Relaxed structures: P63/mmc Ti2AlC(0001) on Pm-3m Ti3AlC(111)

4 cells of Ti2AlC(0001) on 1 of Ti3AlC(111), with [1-210] along [10-1]; the film is strained by −3.5% and −3.5% in the plane and +1.9% along its normal. The learned potential PET-MAD placed the film on the substrate, for up to three pairs of terminations. DFT then relaxed up to 6 Å on each side of the interface, with the rest of the substrate held and the rest of the film rigid, and the same atoms of each slab alone.

The interface (13 Al, 13 C and 31 Ti atoms), relaxed in r2SCAN+rVV10:
57
Lattice="5.8873 0 0 -2.9437 5.0986 0 0 0 38.4" pbc="T T F"
Al 2.949 1.703 7.344
Ti 0.002 1.733 7.503
Ti -1.44 4.237 7.506
Ti 1.448 4.236 7.5
C 0 0.001 8.618
Ti 1.475 0.854 9.826
Ti 4.415 0.854 9.829
Al 0.004 3.404 9.8
Ti 2.947 3.397 9.828
C 2.943 1.699 11.016
Al 0 0 12.2
Ti 2.944 0 12.2
Ti -1.472 2.549 12.2
Ti 1.472 2.549 12.2
C 0 3.399 13.406
Ti -0.002 1.706 14.618
Al 2.943 1.7 14.593
Ti -1.468 4.246 14.617
Ti 1.465 4.247 14.618
C 5.886 0 15.8
Ti 1.467 0.847 16.995
Ti 4.422 0.845 16.998
Al -0.001 3.399 17.035
Ti 2.943 3.404 16.995
C 2.945 1.698 18.176
Ti 2.945 0.029 19.505
Ti 1.498 2.533 19.503
Ti 4.39 2.532 19.505
Ti -2.942 5.096 19.576
C 1.471 0.847 20.741
C 4.419 0.846 20.74
C 0.001 3.397 20.701
C 2.945 3.399 20.741
Ti 0.002 1.708 21.892
Ti 2.946 1.697 21.9
Ti -1.461 4.241 21.892
Ti 1.464 4.241 21.892
Al 1.472 2.547 24.199
Al 4.415 2.547 24.199
Al 0 5.097 24.199
Al 2.944 5.097 24.199
Ti 0.001 1.698 26.477
Ti 2.945 1.698 26.477
Ti -1.471 4.247 26.477
Ti 1.473 4.247 26.477
C 1.474 0.848 27.655
C 4.418 0.848 27.655
C 0.002 3.397 27.655
C 2.946 3.397 27.655
Ti -1.47 2.548 28.843
Ti 1.473 2.548 28.843
Ti -2.942 5.097 28.843
Ti 0.002 5.097 28.843
Al 0.005 1.7 31.107
Al 2.949 1.7 31.107
Al -1.466 4.249 31.107
Al 1.477 4.249 31.107

The strained slab of P63/mmc Ti2AlC(0001) alone (8 Al, 8 C and 16 Ti atoms), relaxed in r2SCAN+rVV10:
32
Lattice="5.8873 0 0 -2.9437 5.0986 0 0 0 25.6" pbc="T T F"
Ti 1.466 2.546 7.004
Ti 4.41 2.546 7.004
Ti -0.006 5.096 7.004
Ti 2.938 5.096 7.004
C 1.463 0.849 8.173
C 4.407 0.849 8.173
C -0.009 3.398 8.173
C 2.935 3.398 8.173
Ti -0.01 1.699 9.366
Ti 2.934 1.699 9.366
Ti -1.482 4.248 9.366
Ti 1.462 4.248 9.366
Al 1.463 2.548 11.665
Al 4.407 2.548 11.665
Al -0.009 5.097 11.665
Al 2.935 5.097 11.665
Ti -0.007 1.699 13.944
Ti 2.936 1.699 13.944
Ti -1.479 4.248 13.944
Ti 1.465 4.248 13.944
C 1.465 0.849 15.121
C 4.409 0.849 15.121
C -0.007 3.398 15.121
C 2.937 3.398 15.121
Ti 1.465 2.548 16.309
Ti 4.409 2.548 16.309
Ti -0.007 5.098 16.309
Ti 2.937 5.098 16.309
Al -0.003 1.7 18.573
Al 2.941 1.7 18.573
Al -1.475 4.25 18.573
Al 1.469 4.25 18.573

The interface (13 Al, 13 C and 31 Ti atoms), relaxed in r2SCAN+rVV10:
57
Lattice="5.8873 0 0 -2.9437 5.0986 0 0 0 38.4" pbc="T T F"
C 0.002 0 6.915
Ti 1.448 0.835 7.905
Ti 4.443 0.836 7.907
Ti 2.946 3.427 7.904
Al 0.004 3.4 8.057
C 2.944 1.7 9.128
Al 0.001 0.003 10.366
Ti 2.948 0.003 10.361
Ti -1.472 2.548 10.36
Ti 1.476 2.55 10.364
C 0 3.399 11.56
Ti 0 1.7 12.749
Al 2.944 1.7 12.749
Ti -1.472 4.249 12.749
Ti 1.472 4.249 12.749
C 0 0 13.951
Al -0.001 3.4 15.149
Ti 1.464 0.845 15.163
Ti 4.423 0.845 15.165
Ti 2.944 3.408 15.162
C 2.941 1.701 16.353
Ti -1.442 2.567 17.52
Ti 1.44 2.567 17.521
Ti -0.001 5.065 17.521
Al 0 0 17.571
Ti 1.478 0.85 19.942
Ti 4.409 0.85 19.943
Ti 2.944 3.388 19.942
Ti 0.001 3.396 19.968
C 0.001 1.697 21.169
C 2.944 1.696 21.166
C -1.471 4.245 21.17
C 1.472 4.245 21.169
Ti 1.475 2.544 22.338
Ti 4.414 2.544 22.337
Ti 0.001 5.098 22.337
Ti 2.943 5.096 22.326
Al 1.472 0.846 24.644
Al 4.416 0.846 24.644
Al 0 3.396 24.644
Al 2.944 3.396 24.644
Ti -1.47 2.546 26.922
Ti 1.473 2.546 26.922
Ti -2.942 5.096 26.922
Ti 0.001 5.096 26.922
C 0.002 1.696 28.1
C 2.946 1.696 28.1
C -1.47 4.245 28.1
C 1.474 4.245 28.1
Ti 1.474 0.847 29.288
Ti 4.417 0.847 29.288
Ti 0.002 3.396 29.288
Ti 2.945 3.396 29.288
Al -1.466 2.548 31.552
Al 1.478 2.548 31.552
Al -2.938 5.097 31.552
Al 0.006 5.097 31.552
